Relaxed structures from a DFT study of a regular Hf-O bond near the interface of monoclinic HfO2(001) on amorphous SiO2

They can include metastable forms and reference structures, such as a clean host or a free molecule. Learned potentials proposed many of the starting structures, and made any amorphous part.

A reaction's end (FHHf50O178Si39), relaxed in r2SCAN:
269
Lattice="11.4649 0 0 0.1224 11.5557 0 0 0 26.6217" pbc="T T T"
O 0.53 4.08 0.046
O 10.486 1.837 0.098
O 2.879 8.642 0.088
O 7.934 8.842 0.112
O 3.443 11.318 0.083
O 1.169 6.732 0.197
O 6.144 4.161 0.297
O 2.773 2.293 0.507
O 9.644 5.295 0.532
O 0.585 9.31 0.507
O 7.447 0.252 0.621
Hf 5.672 11.405 0.686
O 5.457 7.009 0.753
Hf 3.546 6.779 0.947
Hf 9.992 9.017 0.973
Hf 0.775 2.233 1.216
Hf 7.753 4.492 1.235
Hf 9.119 0.787 1.397
Hf 4.721 3.191 1.381
Hf 2.404 10.098 1.546
Hf 0.132 5.583 1.579
O 3.606 4.897 1.746
Hf 6.821 7.987 1.676
O 1.185 0.312 1.769
O 8.304 2.688 1.802
O 5.85 9.725 1.885
O 10.63 7.355 1.998
O 5.471 1.447 2.358
O 10.128 10.69 2.395
O 0.912 3.772 2.539
O 7.747 6.164 2.46
O 3.289 8.354 2.564
O 10.81 1.748 2.735
O 8.613 8.669 2.72
O 6.293 4.022 2.82
O 1.677 6.274 2.817
O 3.857 10.969 2.769
O 3.544 2.855 3.23
O 10.329 5.117 3.231
O 8.142 0.56 3.283
O 1.247 9.737 3.271
O 5.889 7.58 3.497
Hf 0.211 0.004 3.65
Hf 7.143 2.296 3.684
Hf 2.618 4.619 3.695
Hf 9.493 6.97 3.707
Hf 4.834 9.35 3.744
Hf 3.974 1.054 4.025
Hf 1.773 7.932 4.126
Hf 8.667 10.302 4.093
Hf 10.858 3.354 4.152
Hf 6.318 5.687 4.172
O 1.936 0.79 4.4
O 6.653 10.033 4.449
O 8.853 3.042 4.501
O 4.321 5.39 4.473
O 11.227 7.556 4.559
O 5.866 1.314 5.03
O 10.549 10.55 5.042
O 1.311 3.635 5.097
O 8.223 5.927 5.115
O 3.649 8.246 5.157
O 11.148 1.468 5.333
O 4.37 10.724 5.342
O 6.601 3.78 5.389
O 2.063 6.077 5.415
O 8.948 8.385 5.37
O 3.596 2.04 5.906
O 1.362 8.967 5.919
O 8.279 11.293 5.927
O 10.499 4.378 5.962
O 5.957 6.584 6.056
Hf 1.591 1.734 6.281
Hf 8.48 4.054 6.349
Hf 10.85 8.616 6.338
Hf 6.279 10.956 6.292
Hf 3.928 6.352 6.378
Hf 9.904 0.414 6.706
Hf 5.319 2.746 6.716
Hf 3.106 9.648 6.741
Hf 0.776 5.059 6.785
Hf 7.703 7.342 6.787
O 2.133 11.439 7.03
O 8.965 2.231 7.125
O 4.366 4.529 7.14
O 6.709 9.114 7.09
O 11.317 6.853 7.23
O 10.88 10.272 7.641
O 6.21 1.042 7.651
O 1.656 3.347 7.708
O 8.579 5.648 7.771
O 4.006 7.948 7.768
O 0.1 1.288 7.943
O 4.778 10.512 7.925
O 7.018 3.622 8.006
O 2.446 5.912 8.046
O 9.351 8.191 8.028
O 8.832 0.083 8.52
O 4.284 2.43 8.546
O 2.01 9.294 8.51
O 11.158 4.706 8.621
O 6.675 7.031 8.69
Hf 7.914 1.87 8.906
Hf 5.666 8.8 8.94
Hf 1.085 11.108 8.871
Hf 3.329 4.208 8.983
Hf 10.234 6.513 9.066
Hf 4.697 0.587 9.272
Hf 0.168 2.89 9.364
Hf 7.103 5.204 9.445
Hf 9.383 9.826 9.352
Hf 2.503 7.548 9.458
O 2.698 0.254 9.654
O 7.39 9.547 9.707
O 9.64 2.445 9.859
O 5.101 4.891 9.865
O 0.531 7.098 9.92
O 6.584 0.833 10.242
O 11.261 10.127 10.204
O 2.025 3.173 10.302
O 8.976 5.38 10.406
O 4.437 7.728 10.398
O 0.452 0.989 10.541
O 5.129 10.226 10.504
O 7.343 3.28 10.56
O 2.84 5.597 10.649
O 9.686 7.927 10.72
O 4.311 1.587 11.069
O 2.115 8.83 11.112
O 8.963 10.957 11.133
O 11.252 3.871 11.254
Hf 2.304 1.198 11.527
O 6.727 6.098 11.527
Hf 9.234 3.628 11.587
Hf 7.051 10.463 11.586
Hf 4.72 5.903 11.659
Hf 0.123 8.243 11.707
Hf 6.105 2.177 11.784
Hf 10.746 11.526 11.829
Hf 3.861 9.451 11.903
Hf 1.556 4.587 12.04
O 7.497 8.753 12.339
O 3.014 11.127 12.343
O 4.963 3.823 12.445
Hf 8.421 7.044 12.371
O 1.472 6.865 12.575
O 10.991 9.825 12.706
O 9.611 1.682 12.785
O 2.522 2.873 12.844
O 7.207 0.677 12.866
O 4.011 7.696 13.011
O 0.688 0.665 13.136
O 7.557 3.087 13.108
O 9.328 4.917 13.12
O 10.5 7.04 13.128
O 5.457 10.507 13.075
O 3.282 5.374 13.296
Si 3.977 3.094 13.548
O 4.773 1.587 13.605
Si 2.717 6.873 13.605
Si 8.234 1.704 13.659
O 0.463 4.761 13.658
Si 10.581 5.576 13.943
H 6.953 4.279 14.022
Si 5.026 0.037 14.24
O 1.588 9.833 14.262
O 8.176 7.029 14.353
F 6.396 4.878 14.511
Si 0.836 11.307 14.462
O 10.787 11.067 15.043
O 3.832 3.467 15.068
O 2.278 7.41 15.073
O 3.926 11.006 15.078
O 8.194 1.667 15.28
O 6.141 0.225 15.381
O 10.414 5.414 15.549
Si 1.581 8.805 15.532
O 8.92 9.216 15.617
O 1.537 0.43 15.703
Si 8.248 7.727 15.783
O 11.487 8.666 15.927
Si 10.346 9.835 16.017
Si 6.876 1.368 16.241
Si 2.902 11.12 16.307
O 5.971 2.707 16.438
O 6.77 7.846 16.404
Si 4.593 3.58 16.476
O 2.411 9.605 16.688
O 4.753 5.155 16.765
O 9.07 6.97 16.99
Si 10.276 5.902 17.084
O 3.529 2.977 17.531
O 10.305 10.406 17.512
O 3.433 0.32 17.562
O 0.186 6.607 17.569
O 7.206 0.769 17.704
O 4.574 7.706 17.654
Si 6.086 8.31 17.776
Si 4.209 6.142 17.925
O 6.317 9.898 17.862
O 2.633 5.987 18.136
O 10.028 4.742 18.235
Si 3.089 1.688 18.377
O 1.512 1.68 18.706
Si 7.035 11.069 18.716
Si 1.226 6.405 18.781
Si 10.083 10.611 19.085
O 4.998 5.653 19.249
O 6.665 7.695 19.177
O 8.478 10.674 19.361
O 10.73 0.403 19.52
O 1.388 7.766 19.619
O 3.992 1.722 19.699
Si 10.727 4.423 19.699
O 0.659 5.242 19.749
Si 0.399 1.492 19.873
O 10.771 9.393 19.909
O 5.956 11.367 19.881
O 11.054 2.875 19.978
Si 6.156 6.433 20.052
O 7.4 5.46 20.332
Si 0.757 8.951 20.49
O 1.827 10.18 20.461
Si 4.839 0.784 20.695
O 9.81 4.876 20.956
O 1.206 1.05 21.234
O 5.869 1.714 21.509
O 5.473 6.825 21.482
O 3.697 0.01 21.585
Si 8.339 5.023 21.572
Si 2.209 11.276 21.608
O 5.227 4.192 21.976
O 0.578 8.499 22.041
O 7.759 3.603 22.164
Si 6.258 3.005 22.375
Si 5.034 5.697 22.558
O 8.298 6.197 22.714
O 1.718 10.632 23.038
O 3.54 5.826 23.097
Si 0.755 9.343 23.408
O 6.058 2.479 23.904
O 5.995 5.817 23.858
O 10.776 9.806 23.947
Si 7.381 6.598 24.008
O 10.119 0.695 24.324
O 7.096 8.16 24.267
O 11.235 2.979 24.408
O 1.698 4.688 24.354
O 8.274 10.402 24.494
O 3.526 1.428 24.582
Si 3.211 5.176 24.554
O 1.34 8.406 24.589
O 10.693 5.492 24.754
Si 9.803 10.758 24.797
Si 4.802 2.43 24.898
O 4.128 3.887 24.932
Si 0.324 4.356 25.059
Si 11.085 1.606 25.199
O 8.127 6.019 25.334
Si 7.264 9.412 25.298
O 1.119 1.06 25.663
O 3.447 6.225 25.703
O 5.933 10.201 25.717
Si 9.678 6.21 25.781
Si 2.753 1.088 25.971
O 10.131 7.721 26
Si 1.379 8.216 26.188
O 5.21 1.827 26.368
O 9.97 10.763 26.417

A reaction's end (FHHf50O178Si39), relaxed in r2SCAN:
269
Lattice="11.4649 0 0 0.1224 11.5557 0 0 0 26.6217" pbc="T T T"
O 0.543 4.073 0.04
O 10.495 1.833 0.093
O 2.888 8.633 0.082
O 7.944 8.84 0.108
O 3.45 11.308 0.077
O 1.179 6.722 0.194
O 6.146 4.151 0.284
O 2.778 2.284 0.497
O 9.657 5.283 0.532
O 0.593 9.301 0.501
O 7.453 0.248 0.607
O 5.471 7.005 0.729
Hf 5.678 11.398 0.682
Hf 3.562 6.772 0.936
Hf 10.001 9.008 0.97
Hf 0.782 2.223 1.213
Hf 7.755 4.484 1.222
Hf 9.124 0.779 1.39
Hf 4.725 3.182 1.373
Hf 2.411 10.088 1.541
Hf 0.142 5.572 1.577
O 3.616 4.893 1.742
Hf 6.829 7.979 1.668
O 1.194 0.303 1.765
O 8.311 2.682 1.792
O 5.859 9.719 1.878
O 10.64 7.346 1.994
O 5.475 1.437 2.348
O 7.753 6.153 2.449
O 10.134 10.68 2.39
O 0.919 3.76 2.534
O 3.294 8.342 2.556
O 10.817 1.736 2.731
O 8.62 8.657 2.712
O 6.297 4.01 2.805
O 1.68 6.26 2.821
O 3.864 10.958 2.763
O 3.546 2.842 3.218
O 10.338 5.107 3.228
O 8.142 0.548 3.268
O 1.254 9.725 3.265
O 5.883 7.564 3.475
Hf 0.341 11.549 3.647
Hf 7.147 2.286 3.674
Hf 2.626 4.606 3.693
Hf 9.501 6.959 3.702
Hf 4.839 9.339 3.737
Hf 3.979 1.044 4.019
Hf 10.866 3.343 4.149
Hf 1.778 7.921 4.123
Hf 8.675 10.292 4.084
Hf 6.324 5.676 4.159
O 1.945 0.775 4.398
O 6.66 10.012 4.443
O 8.86 3.026 4.494
O 4.328 5.365 4.475
O 11.234 7.541 4.556
O 5.87 1.307 5.019
O 10.555 10.538 5.036
O 1.32 3.621 5.095
O 8.228 5.914 5.105
O 3.654 8.235 5.153
O 11.158 1.454 5.329
O 4.377 10.712 5.335
O 6.605 3.773 5.37
O 2.074 6.063 5.419
O 8.958 8.377 5.36
O 3.602 2.035 5.901
O 1.365 8.954 5.915
O 8.284 11.296 5.904
O 10.508 4.362 5.958
O 5.959 6.594 6.023
Hf 1.6 1.719 6.281
Hf 8.485 4.039 6.339
Hf 10.856 8.595 6.338
Hf 6.284 10.945 6.279
Hf 3.937 6.341 6.375
Hf 9.912 0.395 6.696
Hf 5.324 2.746 6.711
Hf 3.109 9.631 6.74
Hf 0.792 5.034 6.787
Hf 7.701 7.335 6.772
O 2.14 11.423 7.032
O 8.985 2.216 7.119
O 6.734 9.124 7.095
O 4.396 4.535 7.16
O 11.321 6.828 7.224
O 6.211 1.031 7.64
O 10.883 10.256 7.636
O 1.663 3.321 7.71
O 8.585 5.64 7.762
O 4.009 7.932 7.769
O 0.105 1.265 7.942
O 4.781 10.5 7.917
O 7.026 3.597 7.967
O 9.357 8.173 8.023
O 2.459 5.891 8.058
O 8.804 0.048 8.494
O 4.295 2.427 8.546
O 2.016 9.273 8.504
O 11.166 4.675 8.614
O 6.646 7.018 8.618
Hf 7.892 1.847 8.866
Hf 5.661 8.791 8.936
Hf 1.088 11.078 8.868
Hf 3.386 4.228 9.025
Hf 10.239 6.482 9.055
Hf 4.687 0.578 9.265
Hf 0.206 2.868 9.347
Hf 9.365 9.808 9.343
Hf 7.109 5.221 9.428
Hf 2.524 7.516 9.476
O 2.695 0.245 9.655
O 7.387 9.49 9.748
O 9.653 2.385 9.847
O 5.139 4.859 9.914
O 0.524 7.08 9.905
O 6.575 0.824 10.231
O 11.244 10.095 10.199
O 2.039 3.182 10.307
O 9.042 5.283 10.389
O 4.451 7.757 10.418
O 0.453 0.966 10.54
O 7.351 3.249 10.507
O 5.127 10.243 10.492
O 2.86 5.621 10.674
O 9.646 7.9 10.719
O 4.307 1.581 11.067
O 2.081 8.833 11.087
O 8.952 10.959 11.117
O 11.255 3.847 11.258
O 6.851 6.207 11.289
Hf 2.298 1.197 11.527
Hf 9.255 3.543 11.48
Hf 7.024 10.5 11.568
Hf 0.102 8.225 11.669
Hf 6.097 2.208 11.764
Hf 4.841 5.953 11.799
Hf 10.744 11.486 11.826
Hf 3.824 9.46 11.883
Hf 1.587 4.598 12.023
Hf 8.344 7.136 12.386
O 2.988 11.133 12.356
O 4.956 3.81 12.466
O 7.524 8.843 12.452
O 1.4 6.874 12.582
O 10.957 9.777 12.708
O 7.175 0.691 12.844
O 9.619 1.625 12.767
O 2.512 2.864 12.851
O 7.611 3.091 13.037
O 3.877 7.776 13.02
O 0.67 0.65 13.137
O 10.434 6.929 13.053
O 5.436 10.509 13.058
O 9.331 4.757 13.324
O 3.196 5.378 13.31
F 5.797 6.113 13.501
O 4.748 1.573 13.614
Si 8.232 1.693 13.615
Si 3.967 3.077 13.551
Si 2.654 6.879 13.608
O 0.465 4.736 13.659
H 8.579 4.508 13.885
Si 10.648 5.594 14.005
Si 5.008 0.024 14.233
O 1.564 9.83 14.275
O 8.252 6.939 14.41
Si 0.825 11.307 14.469
O 10.77 11.069 15.039
O 3.858 3.495 15.062
O 2.205 7.383 15.089
O 3.922 10.982 15.088
O 8.188 1.675 15.24
O 6.136 0.218 15.366
Si 1.551 8.796 15.54
O 10.485 5.451 15.603
O 8.903 9.207 15.621
O 1.533 0.425 15.709
Si 8.271 7.705 15.809
O 11.454 8.66 15.929
Si 10.327 9.841 16.014
Si 6.88 1.361 16.212
Si 2.891 11.101 16.31
O 5.991 2.716 16.408
O 6.79 7.807 16.421
Si 4.598 3.567 16.48
O 2.386 9.592 16.696
O 4.792 5.136 16.776
O 9.101 6.982 17.035
Si 10.321 5.938 17.144
O 3.534 2.95 17.519
O 10.299 10.428 17.504
O 3.427 0.296 17.568
O 0.225 6.644 17.626
O 7.219 0.765 17.677
O 4.593 7.697 17.662
Si 6.105 8.302 17.781
O 6.343 9.89 17.846
Si 4.243 6.13 17.933
O 2.668 5.964 18.159
O 10.07 4.76 18.27
Si 3.093 1.667 18.377
O 1.518 1.672 18.712
Si 7.053 11.068 18.699
Si 1.278 6.405 18.823
Si 10.098 10.612 19.083
O 6.684 7.704 19.19
O 5.042 5.645 19.252
O 8.492 10.677 19.358
O 10.742 0.399 19.538
O 4.003 1.716 19.694
Si 10.763 4.427 19.735
O 1.454 7.763 19.659
O 0.699 5.241 19.784
Si 0.414 1.488 19.888
O 10.805 9.382 19.877
O 5.97 11.368 19.86
O 11.076 2.874 19.996
Si 6.187 6.436 20.062
O 7.44 5.472 20.342
Si 0.784 8.957 20.492
O 1.846 10.191 20.464
Si 4.858 0.782 20.686
O 9.842 4.877 20.988
O 1.227 1.053 21.246
O 5.893 1.715 21.491
O 5.495 6.822 21.487
O 3.721 0.01 21.585
Si 8.363 5.023 21.59
Si 2.233 11.279 21.618
O 5.245 4.19 21.967
O 0.581 8.512 22.04
O 7.776 3.6 22.168
Si 6.273 3.001 22.369
Si 5.048 5.691 22.558
O 8.315 6.191 22.735
O 1.742 10.629 23.044
O 3.551 5.819 23.086
Si 0.769 9.346 23.412
O 6.061 2.468 23.893
O 6.003 5.805 23.861
Si 7.387 6.589 24.022
O 10.792 9.812 23.951
O 10.118 0.695 24.322
O 1.698 4.694 24.34
O 7.1 8.151 24.271
O 11.25 2.97 24.401
Si 3.215 5.17 24.542
O 8.284 10.392 24.487
O 3.529 1.415 24.572
O 1.35 8.397 24.585
O 10.691 5.479 24.75
Si 9.809 10.756 24.797
Si 4.804 2.419 24.888
O 4.126 3.875 24.913
Si 0.331 4.349 25.053
Si 11.093 1.6 25.195
Si 7.272 9.407 25.297
O 8.128 6.01 25.35
O 1.124 1.045 25.655
O 3.456 6.215 25.693
O 5.94 10.195 25.71
Si 9.685 6.199 25.784
Si 2.758 1.076 25.963
O 10.139 7.711 25.996
Si 1.389 8.206 26.184
O 5.213 1.819 26.358
O 9.977 10.759 26.415

A reaction's end (FHHf50O178Si39), relaxed in HSE06:
269
Lattice="11.4649 0 0 0.1224 11.5557 0 0 0 26.6217" pbc="T T T"
O 10.496 1.833 0.106
O 0.527 4.082 0.052
O 2.879 8.645 0.091
O 7.94 8.839 0.104
O 3.452 11.325 0.092
O 1.181 6.737 0.212
O 6.156 4.152 0.311
O 2.781 2.299 0.514
O 9.636 5.297 0.525
O 0.59 9.309 0.511
O 7.456 0.26 0.621
Hf 5.688 11.408 0.676
O 5.455 7.018 0.757
Hf 3.546 6.784 0.946
Hf 9.999 9.017 0.971
Hf 0.783 2.234 1.22
Hf 7.757 4.489 1.249
Hf 9.123 0.792 1.406
Hf 4.725 3.194 1.39
Hf 0.128 5.588 1.583
Hf 2.406 10.101 1.551
Hf 6.82 7.995 1.674
O 1.194 0.316 1.778
O 8.311 2.688 1.815
O 3.616 4.905 1.76
O 5.851 9.732 1.885
O 10.629 7.354 2.004
O 5.469 1.451 2.362
O 10.127 10.693 2.398
O 0.908 3.778 2.541
O 7.744 6.169 2.463
O 3.284 8.357 2.567
O 10.821 1.748 2.737
O 8.616 8.67 2.716
O 6.304 4.021 2.828
O 1.674 6.271 2.822
O 3.855 10.964 2.782
O 3.544 2.855 3.227
O 10.325 5.117 3.227
O 8.145 0.56 3.284
O 1.248 9.739 3.27
O 5.888 7.583 3.49
Hf 0.214 0.002 3.651
Hf 7.146 2.292 3.688
Hf 2.62 4.62 3.693
Hf 9.493 6.97 3.706
Hf 4.835 9.35 3.743
Hf 3.971 1.054 4.028
Hf 1.768 7.932 4.128
Hf 8.666 10.302 4.096
Hf 10.857 3.354 4.155
Hf 6.316 5.691 4.175
O 1.936 0.793 4.407
O 8.855 3.042 4.508
O 4.322 5.39 4.48
O 6.654 10.033 4.453
O 11.225 7.559 4.563
O 5.862 1.319 5.032
O 10.544 10.556 5.044
O 1.306 3.639 5.099
O 8.217 5.933 5.116
O 3.643 8.252 5.157
O 11.153 1.469 5.333
O 4.378 10.722 5.344
O 6.607 3.781 5.39
O 2.068 6.077 5.413
O 8.953 8.386 5.367
O 3.597 2.046 5.902
O 1.362 8.97 5.917
O 8.28 11.298 5.922
O 10.499 4.384 5.955
O 5.957 6.593 6.049
Hf 1.595 1.74 6.279
Hf 8.483 4.058 6.347
Hf 10.853 8.621 6.336
Hf 6.282 10.961 6.289
Hf 3.93 6.357 6.374
Hf 9.903 0.421 6.707
Hf 5.318 2.753 6.717
Hf 3.105 9.655 6.741
Hf 0.775 5.066 6.785
Hf 7.701 7.349 6.787
O 2.133 11.443 7.033
O 8.967 2.236 7.129
O 4.368 4.535 7.143
O 6.711 9.121 7.094
O 11.316 6.857 7.232
O 10.876 10.278 7.641
O 6.205 1.049 7.652
O 1.652 3.354 7.709
O 8.572 5.656 7.767
O 4 7.956 7.766
O 0.104 1.29 7.941
O 4.783 10.516 7.923
O 7.024 3.623 8.002
O 2.45 5.914 8.04
O 9.355 8.193 8.026
O 8.83 0.086 8.515
O 4.283 2.435 8.539
O 2.011 9.301 8.506
O 11.157 4.708 8.612
O 6.672 7.035 8.681
Hf 7.913 1.872 8.902
Hf 5.666 8.803 8.934
Hf 1.085 11.112 8.867
Hf 3.328 4.21 8.976
Hf 10.234 6.513 9.06
Hf 4.694 0.592 9.271
Hf 0.164 2.894 9.363
Hf 7.101 5.209 9.441
Hf 9.378 9.831 9.352
Hf 2.496 7.551 9.454
O 2.697 0.266 9.651
O 7.388 9.552 9.709
O 9.639 2.446 9.86
O 5.101 4.895 9.864
O 0.529 7.101 9.919
O 6.578 0.844 10.242
O 11.255 10.14 10.199
O 2.018 3.184 10.301
O 8.971 5.377 10.392
O 4.43 7.738 10.391
O 0.457 0.995 10.542
O 5.131 10.229 10.5
O 7.346 3.284 10.553
O 2.843 5.601 10.64
O 9.691 7.924 10.719
O 4.31 1.601 11.059
O 2.113 8.824 11.106
O 8.964 10.957 11.13
O 11.249 3.877 11.242
Hf 2.31 1.205 11.52
O 6.725 6.111 11.517
Hf 9.233 3.632 11.577
Hf 4.718 5.914 11.644
Hf 7.052 10.468 11.582
Hf 0.122 8.244 11.704
Hf 6.102 2.19 11.781
Hf 10.748 11.528 11.826
Hf 3.857 9.456 11.895
Hf 1.553 4.594 12.032
O 7.492 8.761 12.341
O 3.006 11.127 12.324
O 4.969 3.837 12.448
Hf 8.416 7.055 12.379
O 1.469 6.858 12.569
O 11.001 9.83 12.699
O 9.606 1.677 12.784
O 2.526 2.882 12.839
O 7.199 0.688 12.86
O 4.004 7.693 12.995
O 0.679 0.657 13.143
O 7.568 3.091 13.093
O 9.321 4.936 13.102
O 10.499 7.046 13.132
O 5.449 10.519 13.068
O 3.28 5.373 13.284
Si 3.976 3.112 13.543
O 4.776 1.605 13.59
O 0.452 4.761 13.642
Si 2.715 6.871 13.594
Si 8.23 1.707 13.653
Si 10.575 5.577 13.933
H 6.98 4.265 14.043
Si 5.025 0.056 14.224
O 1.587 9.829 14.261
O 8.173 7.038 14.358
Si 0.821 11.292 14.462
F 6.439 4.855 14.551
O 3.842 3.474 15.065
O 2.285 7.411 15.058
O 10.778 11.041 15.051
O 3.913 11.055 15.059
O 8.179 1.678 15.273
O 6.136 0.233 15.368
O 10.411 5.394 15.536
Si 1.6 8.805 15.531
O 1.511 0.412 15.709
O 8.946 9.182 15.659
Si 8.251 7.706 15.799
O 11.519 8.669 15.959
Si 10.363 9.819 16.044
Si 6.869 1.367 16.238
Si 2.896 11.127 16.294
O 6.777 7.848 16.42
O 5.956 2.693 16.457
Si 4.583 3.571 16.484
O 2.451 9.6 16.668
O 4.741 5.141 16.785
O 9.053 6.913 16.992
Si 10.268 5.859 17.076
O 3.508 2.966 17.523
O 10.322 10.401 17.532
O 3.413 0.32 17.556
O 0.17 6.572 17.565
O 7.206 0.753 17.69
O 4.576 7.695 17.655
Si 6.082 8.302 17.786
Si 4.197 6.138 17.935
O 6.308 9.889 17.881
O 2.621 5.996 18.143
O 10.033 4.694 18.221
Si 3.074 1.681 18.375
O 1.502 1.672 18.714
Si 7.034 11.066 18.715
Si 1.207 6.39 18.781
Si 10.079 10.61 19.1
O 6.656 7.685 19.184
O 4.977 5.654 19.262
O 8.475 10.673 19.359
O 10.719 0.402 19.535
O 1.346 7.75 19.62
O 3.983 1.713 19.691
Si 10.721 4.4 19.693
O 0.647 5.224 19.746
Si 0.396 1.48 19.885
O 10.757 9.397 19.935
O 5.965 11.382 19.88
O 11.056 2.862 20.001
Si 6.141 6.428 20.056
O 7.378 5.446 20.326
Si 0.741 8.937 20.501
O 1.823 10.152 20.465
Si 4.832 0.783 20.689
O 9.79 4.865 20.933
O 1.206 1.024 21.234
O 5.844 1.721 21.51
O 5.464 6.826 21.483
Si 8.325 5.013 21.557
Si 2.212 11.252 21.603
O 3.818 11.549 21.569
O 5.227 4.199 21.992
O 0.571 8.485 22.051
O 7.751 3.596 22.157
Si 6.25 3.003 22.376
Si 5.033 5.703 22.566
O 8.291 6.193 22.69
O 1.729 10.611 23.034
O 3.54 5.826 23.104
Si 0.759 9.334 23.411
O 6.057 2.472 23.902
O 5.998 5.842 23.855
O 10.786 9.811 23.949
Si 7.392 6.609 23.988
O 10.137 0.695 24.332
O 7.116 8.171 24.251
O 11.237 2.979 24.418
O 1.706 4.674 24.361
O 8.287 10.406 24.491
O 3.528 1.431 24.589
Si 3.215 5.172 24.558
O 1.34 8.406 24.598
O 10.707 5.493 24.759
Si 9.813 10.76 24.798
Si 4.805 2.43 24.899
O 4.138 3.887 24.929
Si 0.33 4.353 25.065
Si 11.095 1.608 25.209
O 8.145 6.03 25.304
Si 7.278 9.414 25.291
O 1.131 1.076 25.68
O 3.444 6.214 25.71
O 5.95 10.202 25.712
Si 9.684 6.209 25.775
Si 2.767 1.096 25.982
O 10.144 7.714 26.01
Si 1.382 8.216 26.194
O 5.207 1.829 26.37
O 9.974 10.758 26.416
